Relaxed surfaces of Sc5Ga2Sb (Cmcm)

Miller indices refer to the conventional cell with roughly a = 14.2 Å, b = 8.2 Å, c = 6.0 Å. A slab's termination, or an adsorbate's site, needn't be the most stable one. Unless it was free, the lattice is the bulk crystal's, which may come from another functional.

A (312) slab (20 Ga, 10 Sb and 50 Sc atoms), relaxed in r2SCAN:
80
Lattice="10.1301 0 0 0.0116 14.0885 0 0 0 26.0454" pbc="T T F"
Sb 8.182 4.349 7.733
Ga 9.297 0.118 7.837
Sc 3.87 1.717 7.933
Sc 3.962 12.483 7.894
Sc 0.364 2.563 8.012
Sc 0.288 11.697 8.011
Sc 5.523 9.536 8.142
Sc 5.318 4.712 8.199
Sb 2.581 9.842 8.183
Ga 8.345 9.924 8.313
Sc 8.257 7.133 8.448
Ga 2.614 4.193 8.508
Sc 2.784 6.947 8.523
Ga 1.792 14.079 8.609
Sc 7.28 12.467 8.847
Sc 7.246 1.717 8.93
Ga 5.535 7.101 9.588
Sc 0.501 5.366 10.031
Sc 0.459 8.744 10.045
Ga 5.061 2.845 10.303
Sb 5.063 11.375 10.403
Sc 2.203 2.17 10.517
Sc 7.146 4.803 10.649
Sc 7.164 9.197 10.642
Sc 2.051 11.813 10.602
Sc 9.646 13.973 10.627
Sc 4.862 0.126 10.691
Ga 9.298 11.211 10.685
Sb 9.387 2.757 10.889
Sc 3.954 5.39 11.139
Sc 3.823 8.727 11.243
Ga 8.839 6.992 11.357
Ga 2.391 0.014 12.316
Sc 7.359 12.423 12.409
Sc 7.258 1.672 12.485
Sb 1.807 4.289 12.702
Ga 1.785 9.857 12.748
Sc 4.065 2.292 12.942
Sc 1.455 7.146 12.909
Sc 9.115 9.333 12.924
Sc 8.93 4.741 13.122
Sc 6.46 6.927 13.136
Sc 3.85 11.781 13.104
Ga 6.129 4.216 13.298
Sb 6.107 9.785 13.344
Sc 0.555 1.65 13.636
Sc 0.657 12.401 13.56
Ga 5.524 14.059 13.729
Ga 9.205 7.082 14.689
Sc 4.092 5.346 14.803
Sc 3.96 8.683 14.906
Sb 8.657 11.316 15.157
Sc 8.399 0.101 15.419
Sc 5.864 2.261 15.443
Ga 8.746 2.863 15.361
Sc 0.751 4.877 15.403
Sc 0.769 9.271 15.397
Sc 3.053 13.948 15.354
Sc 5.712 11.904 15.528
Sb 2.852 2.698 15.642
Ga 2.853 11.228 15.742
Sc 7.455 5.329 16.001
Sc 7.413 8.707 16.015
Ga 2.38 6.973 16.458
Sc 0.668 12.356 17.115
Sc 0.635 1.607 17.199
Ga 6.134 14.083 17.436
Sc 5.13 7.127 17.523
Ga 5.301 9.881 17.537
Sc 9.788 6.941 17.598
Ga 9.699 4.15 17.732
Sc 2.596 9.362 17.847
Sb 5.334 4.231 17.862
Sc 2.391 4.538 17.904
Sc 7.626 2.377 18.034
Sc 7.551 11.511 18.033
Sc 4.044 12.357 18.112
Sc 3.953 1.59 18.151
Ga 8.747 13.956 18.208
Sb 9.863 9.724 18.312

A (110) slab (8 Ga, 4 Sb and 20 Sc atoms), relaxed in r2SCAN:
32
Lattice="6.0444 0 0 0 8.1292 0 0 0 27.6068" pbc="T T F"
Sb 1.511 5.754 7.404
Ga 4.533 2.34 7.549
Sc 3.038 0.052 8.144
Sc 6.029 0.052 8.144
Sc 4.533 5.024 8.529
Sc 1.511 3.071 8.586
Sc 4.533 2.138 10.167
Ga 1.511 0.864 10.337
Ga 4.533 7.25 10.276
Sc 1.511 6.009 10.359
Sc 1.511 3.11 11.938
Sc 4.533 5.121 11.929
Sc 0.001 8.008 12.561
Sc 3.021 8.008 12.561
Sb 4.533 2.466 13.024
Ga 1.511 5.652 13.104
Ga 4.533 6.521 14.503
Sb 1.511 1.577 14.583
Sc 3.023 4.164 15.046
Sc 6.043 4.164 15.046
Sc 4.533 0.933 15.669
Sc 1.511 7.051 15.677
Sc 4.533 6.163 17.248
Ga 4.533 3.179 17.27
Ga 1.511 4.922 17.33
Sc 1.511 1.905 17.44
Sc 4.533 0.972 19.021
Sc 1.511 7.148 19.078
Sc 0.015 3.991 19.463
Sc 3.007 3.991 19.463
Ga 1.511 1.703 20.058
Sb 4.533 6.418 20.203

A (100) slab (8 Ga, 4 Sb and 20 Sc atoms), relaxed in r2SCAN with the first 12 atoms held:
32
Lattice="6.0444 0 0 0 8.1364 0 0 0 27.2189" pbc="T T F"
Sc 4.533 3.18 10.974
Sc 1.511 4.956 10.974
Sb 4.533 0.898 12.731
Sc 1.511 2.172 12.731
Sc 4.533 5.964 12.731
Sb 1.511 7.239 12.731
Sc 4.533 3.18 14.488
Sc 1.511 4.956 14.488
Sc 0 0 15.212
Sc 3.022 0 15.212
Ga 1.511 2.408 15.517
Ga 4.533 5.728 15.517
Sc 1.511 1.026 7.619
Sc 4.533 7.111 7.619
Sc 0 4.068 8.213
Sc 3.022 4.068 8.213
Ga 4.533 1.631 8.323
Ga 1.511 6.505 8.323
Ga 1.511 2.427 9.986
Ga 4.533 5.709 9.986
Sc 0 0 10.214
Sc 3.022 0 10.214
Ga 4.533 1.625 17.072
Ga 1.511 6.511 17.072
Sc 0 4.068 17.343
Sc 3.022 4.068 17.343
Sc 1.511 0.954 17.924
Sc 4.533 7.182 17.924
Sc 4.533 2.28 19.709
Sc 1.511 5.856 19.709
Sb 1.511 2.964 19.891
Sb 4.533 5.172 19.891

A (131) slab (20 Ga, 10 Sb and 50 Sc atoms), relaxed in r2SCAN:
80
Lattice="10.1301 0 0 -3.9573 14.0202 0 0 0 26.2855" pbc="T T F"
Sc 6.532 1.527 7.738
Ga 4.325 11.382 7.778
Sc 3.136 1.163 7.889
Sb 4.943 6.945 7.875
Sc 7.922 7.06 7.868
Ga 1.974 3.758 8.163
Sb 7.733 4.142 8.176
Sc 1.7 12.618 8.18
Sc 2.742 9.19 8.356
Sc -3.287 12.609 8.456
Sc -0.206 2.113 8.588
Sc 4.763 3.988 8.595
Ga 0.44 7.542 8.608
Sc -0.795 10.183 8.795
Sc 6.156 9.413 9.021
Ga 4.266 13.811 8.955
Sc 2.785 5.981 9.779
Ga 4.876 1.395 9.951
Sc -0.369 5.186 10.086
Ga -1.701 8.056 10.442
Sb 1.413 10.987 10.504
Sc 2.165 2.799 10.626
Sc 4.485 11.41 10.58
Sc -0.848 13.306 10.576
Sc 6.26 6.26 10.748
Sc 7.259 2.836 10.827
Ga -2.818 11.318 10.805
Sb 4.024 8.521 10.958
Sc 9.818 0.305 11.222
Sc 1.115 8.073 11.281
Sc 2.594 13.636 11.339
Ga 4.514 4.252 11.48
Ga 1.379 5.428 12.239
Sc -0.8 10.093 12.394
Sc 6.161 9.337 12.676
Sc 4.858 1.661 12.81
Sc -0.439 3.44 12.942
Sb 1.832 1.148 12.966
Sc -1.452 6.945 12.981
Ga 4.654 12.456 13.119
Ga 7.715 1.442 13.167
Sc 3.691 6.953 13.304
Sc 2.677 10.458 13.343
Sb 0.407 12.75 13.319
Sc -2.62 12.237 13.476
Sc 6.208 4.561 13.61
Sc 3.039 3.805 13.892
Ga 0.859 8.47 14.047
Ga -2.276 9.646 14.805
Sc 9.774 0.262 14.946
Sc 1.123 5.825 15.004
Sc 2.55 13.593 15.064
Sb 8.345 5.377 15.327
Ga 5.057 2.58 15.481
Sc 6.109 7.638 15.537
Sc 5.11 11.062 15.459
Sc 3.086 0.592 15.71
Sc 7.884 2.488 15.705
Sc 0.074 11.099 15.659
Sb 0.825 2.911 15.781
Ga 3.94 5.842 15.844
Sc 2.608 8.712 16.2
Ga -2.638 12.503 16.334
Sc -0.546 7.917 16.506
Ga 8.103 0.087 17.33
Sc 6.213 4.485 17.264
Sc 3.033 3.715 17.491
Ga 1.799 6.356 17.677
Sc -2.524 9.911 17.69
Sc 2.444 11.785 17.697
Sc 5.526 1.289 17.829
Sc -0.504 4.708 17.929
Sc 0.538 1.28 18.105
Sb 4.636 9.756 18.109
Ga 0.264 10.14 18.123
Sc 4.447 6.838 18.418
Sb 7.426 6.953 18.411
Sc -0.897 12.735 18.396
Ga 8.044 2.517 18.507
Sc 5.837 12.371 18.547

A (011) slab (20 Ga, 10 Sb and 50 Sc atoms), relaxed in r2SCAN:
80
Lattice="10.1359 0 0 0 14.076 0 0 0 25.9708" pbc="T T F"
Sb 7.081 0 7.336
Sc 2.228 1.763 7.833
Sc 2.228 12.313 7.833
Sc 8.65 2.408 7.972
Sc 8.65 11.668 7.972
Sc 3.69 4.472 8.091
Sc 3.69 9.604 8.091
Ga 6.596 4.23 8.312
Ga 6.596 9.846 8.312
Ga 0.878 4.179 8.358
Sc 0.846 7.038 8.41
Sc 6.652 7.038 8.376
Ga 0.878 9.897 8.358
Sb 0.201 0 8.743
Sc 5.32 1.705 8.845
Sc 5.32 12.371 8.845
Sb 3.689 7.038 9.475
Sc 8.88 5.261 9.921
Sc 8.88 8.815 9.921
Ga 3.157 2.799 10.312
Ga 3.157 11.277 10.312
Sc 2.977 0 10.531
Sc 7.808 0 10.487
Sc 0.265 2.458 10.538
Sc 0.265 11.618 10.538
Ga 7.51 2.814 10.577
Ga 7.51 11.262 10.577
Sc 5.262 4.726 10.681
Sc 5.262 9.35 10.681
Sc 1.986 5.286 11.21
Sc 1.986 8.79 11.21
Sb 7.042 7.038 11.317
Sc 5.551 1.768 12.234
Sc 5.551 12.308 12.234
Sb 0.481 0 12.286
Ga 10.058 4.25 12.7
Ga 10.058 9.826 12.7
Sc 9.823 7.038 12.772
Sc 2.141 2.47 12.985
Sc 7.209 4.489 12.985
Sc 7.209 9.587 12.985
Sc 2.141 11.606 12.985
Sc 4.595 7.038 13.198
Ga 4.36 4.25 13.27
Ga 4.36 9.826 13.27
Sb 3.801 0 13.684
Sc 8.867 1.768 13.736
Sc 8.867 12.308 13.736
Sb 7.377 7.038 14.654
Sc 2.296 5.286 14.761
Sc 2.296 8.79 14.761
Sc 9.156 4.726 15.29
Sc 9.156 9.35 15.29
Sc 1.305 0 15.44
Sc 4.018 2.458 15.433
Ga 6.908 2.814 15.394
Ga 6.908 11.262 15.394
Sc 4.018 11.618 15.433
Sc 6.611 0 15.484
Ga 1.126 2.799 15.659
Ga 1.126 11.277 15.659
Sc 5.538 5.261 16.05
Sc 5.538 8.815 16.05
Sb 0.594 7.038 16.496
Sc 9.098 1.705 17.126
Sc 9.098 12.371 17.126
Sb 4.081 0 17.228
Ga 3.404 4.179 17.612
Sc 3.436 7.038 17.561
Sc 7.766 7.038 17.595
Ga 3.404 9.897 17.612
Ga 7.822 4.23 17.659
Ga 7.822 9.846 17.659
Sc 0.592 4.472 17.88
Sc 0.592 9.604 17.88
Sc 5.768 2.408 17.998
Sc 5.768 11.668 17.998
Sc 2.054 1.763 18.138
Sc 2.054 12.313 18.138
Sb 7.337 0 18.635

A (112) slab (16 Ga, 8 Sb and 40 Sc atoms), relaxed in r2SCAN:
64
Lattice="8.1292 0 0 -0.0144 15.3304 0 0 0 25.4648" pbc="T T F"
Sb 6.643 5.419 7.384
Ga 5.514 13.454 7.896
Sc 3.975 0.343 8.011
Sc 0.016 7.867 8.064
Sc 3.117 12.199 8.198
Sc 1.033 4.521 8.258
Ga 0.833 10.599 8.488
Ga 3.167 2.927 8.699
Sc 6.094 10.897 8.814
Sc 6.064 3.006 8.855
Sc 4.096 5.61 8.932
Sc 8.064 13.251 8.955
Ga 6.485 0.302 9.42
Sc 0.918 1.504 9.508
Sc 2.956 9.198 9.504
Sb 5.618 8.162 9.585
Ga 1.626 6.706 10.034
Sb 2.402 14.355 10.125
Sc 7.162 5.697 10.656
Sc 0.079 9.167 10.824
Sc 5.091 13.354 10.781
Sc 4.216 1.394 10.897
Ga 4.905 4.186 11.315
Sc 2.006 4.253 11.318
Ga 7.281 11.819 11.412
Sc 2.034 11.773 11.461
Sc 3.975 6.833 11.789
Sc 7.957 14.581 11.77
Sc 5.014 10.315 11.999
Sc 7.037 2.695 12.118
Ga 2.48 9.242 12.424
Sb 1.577 1.649 12.485
Ga 5.649 0.291 13.041
Sb 6.552 7.884 12.979
Sc 1.092 6.838 13.347
Sc 3.101 14.548 13.466
Sc 4.154 2.7 13.675
Sc 0.158 10.282 13.695
Sc 6.081 13.091 14.003
Ga 3.225 5.347 14.15
Sc 6.124 5.28 14.147
Ga 0.834 13.044 14.053
Sc 8.05 0.366 14.641
Sc 3.913 8.139 14.568
Sc 3.024 11.509 14.684
Sc 0.967 3.835 14.809
Sb 5.713 10.508 15.34
Ga 6.503 2.827 15.431
Sb 2.512 1.371 15.88
Sc 5.173 0.335 15.961
Sc 7.211 8.029 15.956
Ga 1.645 9.231 16.045
Sc 4.033 3.922 16.533
Sc 0.051 11.612 16.51
Sc 2.065 6.527 16.61
Sc 2.021 13.966 16.651
Ga 4.962 6.606 16.766
Ga 7.282 14.264 16.977
Sc 7.096 5.012 17.207
Sc 4.997 12.664 17.267
Sc 8.113 1.666 17.401
Sc 4.155 9.19 17.454
Ga 2.6 11.409 17.569
Sb 1.486 4.114 18.081

A (421) slab (20 Ga, 10 Sb and 50 Sc atoms), relaxed in r2SCAN:
80
Lattice="10.1301 0 0 3.9457 14.0276 0 0 0 26.4279" pbc="T T F"
Ga 7.204 3.779 7.733
Sc 8.913 7.953 7.794
Sc 2.31 7.35 8.014
Sc 7.724 13.205 8.021
Sb 3.413 10.083 8.092
Sb 4.783 13.746 8.28
Sc 8.718 1.47 8.39
Sc 4.776 5.046 8.361
Ga 7.852 10.465 8.379
Sc 9.837 4.869 8.479
Ga 10.568 13.344 8.475
Sc 5.719 8.443 8.646
Sc 10.652 10.341 8.75
Sc 5.437 1.724 8.937
Sc 2.125 2.463 8.982
Ga 7.314 6.135 9.155
Sc 12.719 12.265 9.946
Ga 10.613 7.667 9.96
Sc 5.855 11.494 10.15
Sc 7.376 3.514 10.467
Sb 3.267 0.359 10.721
Ga 10.247 3.318 10.697
Sc 2.173 5.603 10.693
Sc 8.278 9.205 10.744
Ga 7.464 0.687 10.772
Sc 3.253 8.961 10.818
Sb 4.337 3.708 10.866
Sc 9.33 12.463 10.863
Sc 0.232 0.524 11.194
Sc 5.597 6.647 11.338
Sc 9.066 5.818 11.442
Ga 11.018 10.438 11.604
Ga 4.131 11.881 12.342
Sc 2.135 2.43 12.574
Sc 5.53 1.54 12.693
Sc 10.966 7.761 12.774
Sc 5.738 9.774 13.031
Ga 3.651 7.48 13.136
Sc 11.863 13.32 13.139
Sb 6.865 4.558 13.165
Ga 11.138 4.967 13.292
Sb 7.924 7.889 13.263
Sc 6.871 13.155 13.288
Sc 9.051 2.673 13.397
Sc 3.822 4.686 13.654
Sc 9.258 10.906 13.735
Sc 12.654 10.017 13.854
Ga 0.528 0.566 14.086
Ga 3.771 2.009 14.824
Sc 5.723 6.629 14.985
Sc 9.192 5.8 15.09
Sc 4.427 11.923 15.234
Sc 1.405 3.486 15.61
Sb 10.452 8.739 15.562
Sc 9.404 14.012 15.565
Sc 6.511 3.242 15.683
Sc 2.486 6.844 15.735
Ga 4.542 9.128 15.731
Ga 7.325 11.76 15.656
Sb 11.521 12.088 15.707
Sc 7.413 8.933 15.961
Sc 8.934 0.953 16.278
Sc 2.07 0.182 16.482
Ga 4.176 4.78 16.468
Ga 7.474 6.311 17.273
Sc 12.663 9.984 17.446
Sc 9.351 10.723 17.491
Sc 4.137 2.106 17.678
Sc 9.069 4.003 17.782
Sc 4.952 7.578 17.949
Ga 6.936 1.982 18.048
Sc 6.071 10.977 18.038
Ga 8.167 13.13 17.953
Sc 10.012 7.401 18.067
Sb 3.821 12.729 18.148
Sb 1.246 2.364 18.336
Sc 2.349 5.097 18.414
Sc 11.011 13.269 18.407
Sc 5.876 4.494 18.634
Ga 7.585 8.668 18.695

A (101) slab (16 Ga, 8 Sb and 40 Sc atoms), relaxed in r2SCAN:
64
Lattice="8.1364 0 0 0 15.3189 0 0 0 25.4295" pbc="T T F"
Ga 6.58 4.346 7.734
Ga 5.624 12.005 7.734
Sc 8.045 6.56 8.085
Sc 4.159 14.22 8.085
Sc 0.871 3.437 8.225
Sc 3.197 11.096 8.225
Sb 3.177 1.705 8.305
Sb 0.891 9.364 8.305
Sc 6.148 1.862 8.798
Sc 6.056 9.521 8.798
Sc 4.119 4.552 8.892
Sc 8.085 12.212 8.892
Sc 0.944 0.254 9.554
Ga 5.702 6.87 9.613
Sc 3.124 7.914 9.554
Ga 6.503 14.53 9.613
Ga 1.696 5.496 10.039
Ga 2.372 13.155 10.039
Sc 7.244 4.606 10.647
Sc 4.96 12.266 10.647
Sc 4.052 0.134 10.877
Sc 0.016 7.794 10.877
Sc 1.926 2.983 11.369
Sb 4.959 2.976 11.351
Sc 2.142 10.642 11.369
Sb 7.246 10.635 11.351
Sc 4.09 5.853 11.714
Sc 8.114 13.513 11.714
Sc 7.233 1.366 12.095
Sc 4.971 9.026 12.095
Ga 1.63 0.439 12.455
Ga 2.438 8.098 12.455
Ga 6.507 6.716 12.975
Ga 5.698 14.375 12.975
Sc 0.903 5.789 13.335
Sc 3.165 13.448 13.335
Sc 4.046 1.302 13.716
Sc 0.022 8.961 13.716
Sb 3.177 4.179 14.078
Sc 6.211 4.172 14.06
Sb 0.891 11.839 14.078
Sc 5.994 11.831 14.06
Sc 4.084 7.021 14.553
Sc 8.12 14.68 14.553
Sc 0.892 2.549 14.783
Sc 3.176 10.208 14.783
Ga 6.44 1.659 15.391
Ga 5.764 9.319 15.391
Ga 2.435 0.285 15.816
Ga 1.633 7.944 15.816
Sc 7.192 6.901 15.875
Sc 5.013 14.56 15.875
Sc 4.017 2.603 16.538
Sc 0.051 10.262 16.538
Sc 1.988 5.293 16.632
Sc 2.08 12.953 16.632
Sb 4.959 5.45 17.124
Sb 7.245 13.11 17.124
Sc 7.265 3.718 17.205
Sc 4.94 11.378 17.205
Sc 0.091 0.595 17.344
Sc 3.977 8.254 17.344
Ga 1.556 2.809 17.696
Ga 2.512 10.468 17.696
